Relaxed structures from a DFT study of these cases:
- the reaction Y* + F* + SiCl4(g) → YCl* + SiFCl3(g) at a top Y atom (originally bonded to 8 F) on YF3(010)
- a top Y atom (originally bonded to 8 F) carrying 1 Cl (the surface has 1 F fewer) on YF3(010)
- the reaction Y* + 3 F* + HCl(g) → Y vacancy + YF2Cl(g) + HF(g) at a top Y atom (originally bonded to 8 F) on YF3(010)
- the reaction Y* + 3 F* + SiCl4(g) → Y vacancy + YF2Cl(g) + SiFCl3(g) at a top Y atom (originally bonded to 8 F) on YF3(010)
- the reaction Y* + 3 F* → Y vacancy + YF3(g) at a top Y atom (originally bonded to 8 F) on YF3(010)
- the etch reaction YF3(s) + HCl(g) → YF2Cl(g) + HF(g) of bulk YF3 (Pnma)
- the reaction YCl* + 2 F* → Y vacancy + YF2Cl(g) at a top Y atom (originally bonded to 8 F) on YF3(010)
- the reaction Y* + F* + HCl(g) → YCl* + HF(g) at a top Y atom (originally bonded to 8 F) on YF3(010)

They can include metastable forms and reference structures, such as a clean host or a free molecule. Learned potentials proposed many of the starting structures, and made any amorphous part.

A slab (105 F and 35 Y atoms), relaxed in r2SCAN+rVV10 with the first 36 atoms held:
140
Lattice="13.0249 0 0 4.3416 12.7437 0 0 0 30" pbc="T T F"
F 1.567 1.014 6
F 5.909 1.014 6
F 10.25 1.014 6
F 4.946 4.2 6
F 9.287 4.2 6
F 13.629 4.2 6
F 5.909 7.386 6
F 10.25 7.386 6
F 14.592 7.386 6
F 4.946 10.572 6
F 9.287 10.572 6
F 13.629 10.572 6
F 3.89 0.137 7.216
F 8.231 0.137 7.216
F 12.573 0.137 7.216
F 2.623 3.323 7.216
F 6.965 3.323 7.216
F 11.306 3.323 7.216
F 3.889 6.509 7.216
F 8.231 6.509 7.216
F 12.573 6.509 7.216
F 6.965 9.695 7.216
F 11.306 9.695 7.216
F 15.648 9.695 7.216
Y 4.694 2.387 7.258
Y 9.035 2.386 7.258
Y 13.377 2.387 7.258
Y 6.161 5.572 7.258
Y 10.502 5.572 7.258
Y 14.844 5.572 7.258
Y 4.694 8.758 7.258
Y 9.035 8.758 7.258
Y 13.377 8.758 7.258
Y 6.161 11.944 7.258
Y 10.502 11.944 7.258
Y 14.844 11.944 7.258
F 10.289 1.049 8.573
F 1.614 1.061 8.567
F 5.972 1.072 8.579
F 4.902 4.234 8.577
F 9.217 4.247 8.552
F 13.591 4.233 8.58
F 5.961 7.414 8.576
F 10.297 7.436 8.581
F 14.634 7.412 8.577
F 4.891 10.612 8.569
F 9.233 10.632 8.561
F 13.565 10.624 8.574
F 11.38 5.319 9.328
F 3.819 2.147 9.401
F 12.487 2.132 9.4
F 8.173 2.163 9.438
F 2.721 5.321 9.397
F 7.014 5.312 9.422
F 3.819 8.485 9.373
F 8.141 8.541 9.375
F 12.503 8.507 9.4
F 7.036 11.718 9.381
F 11.365 11.723 9.405
F 15.708 11.688 9.381
Y 8.45 4.081 10.639
F 9.008 6.297 10.607
Y 2.425 0.849 10.678
Y 11.146 0.8 10.682
Y 6.808 0.857 10.695
F 1.772 3.035 10.704
F 10.418 2.973 10.678
F 6.182 3.055 10.692
Y 4.075 4.011 10.709
Y 12.678 4.023 10.701
F 4.776 6.18 10.726
F 13.379 6.209 10.74
Y 2.457 7.179 10.68
Y 6.807 7.211 10.69
F 6.128 9.415 10.661
F 14.835 9.412 10.68
F 10.481 9.452 10.682
Y 4.044 10.358 10.671
Y 8.396 10.415 10.653
Y 12.714 10.379 10.68
F 4.703 12.597 10.679
F 9.074 12.632 10.7
F 13.361 12.656 10.705
Y 11.128 7.166 10.779
F 11.141 5.185 11.795
F 3.885 8.456 11.934
F 8.13 8.55 11.942
F 3.809 2.13 11.973
F 12.431 2.128 12.008
F 2.706 5.284 11.984
F 12.539 8.529 11.961
F 7.012 11.708 11.959
F 11.362 11.735 11.998
F 15.721 11.659 11.954
F 7.285 5.33 12.121
F 8.263 2.462 12.187
F 10.255 0.922 12.819
F 1.601 1.076 12.797
F 6.024 1.157 12.824
F 5.094 4.127 12.836
F 13.504 4.236 12.814
F 6.012 7.384 12.834
F 14.734 7.461 12.756
F 10.311 7.555 12.804
F 4.872 10.581 12.778
F 9.227 10.645 12.765
F 13.548 10.637 12.798
Y 9.012 8.759 13.994
F 3.89 0.087 14.12
Y 4.537 2.32 14.103
Y 13.315 2.406 14.13
F 2.622 3.379 14.145
Y 14.772 5.614 14.117
F 3.927 6.361 14.112
Y 4.659 8.679 14.103
Y 13.404 8.721 14.088
F 6.939 9.698 14.115
F 15.663 9.674 14.056
Y 14.916 11.817 14.12
Y 6.113 11.918 14.081
Y 10.481 11.932 14.111
F 8.191 0.112 14.198
F 12.586 0.112 14.154
Y 9.137 2.175 14.233
Y 6.289 5.585 14.21
F 12.772 6.649 14.173
F 11.299 9.657 14.234
F 11.144 2.955 14.364
F 8.141 6.844 14.541
F 7.834 3.884 14.551
F 1.603 1.026 15.329
F 5.896 1.05 15.335
F 5.249 3.973 15.346
F 14.819 7.48 15.342
F 4.889 10.538 15.331
F 9.268 10.544 15.345
F 13.65 4.157 15.395
F 13.686 10.511 15.392
F 10.213 0.752 15.51
F 5.747 7.359 15.46
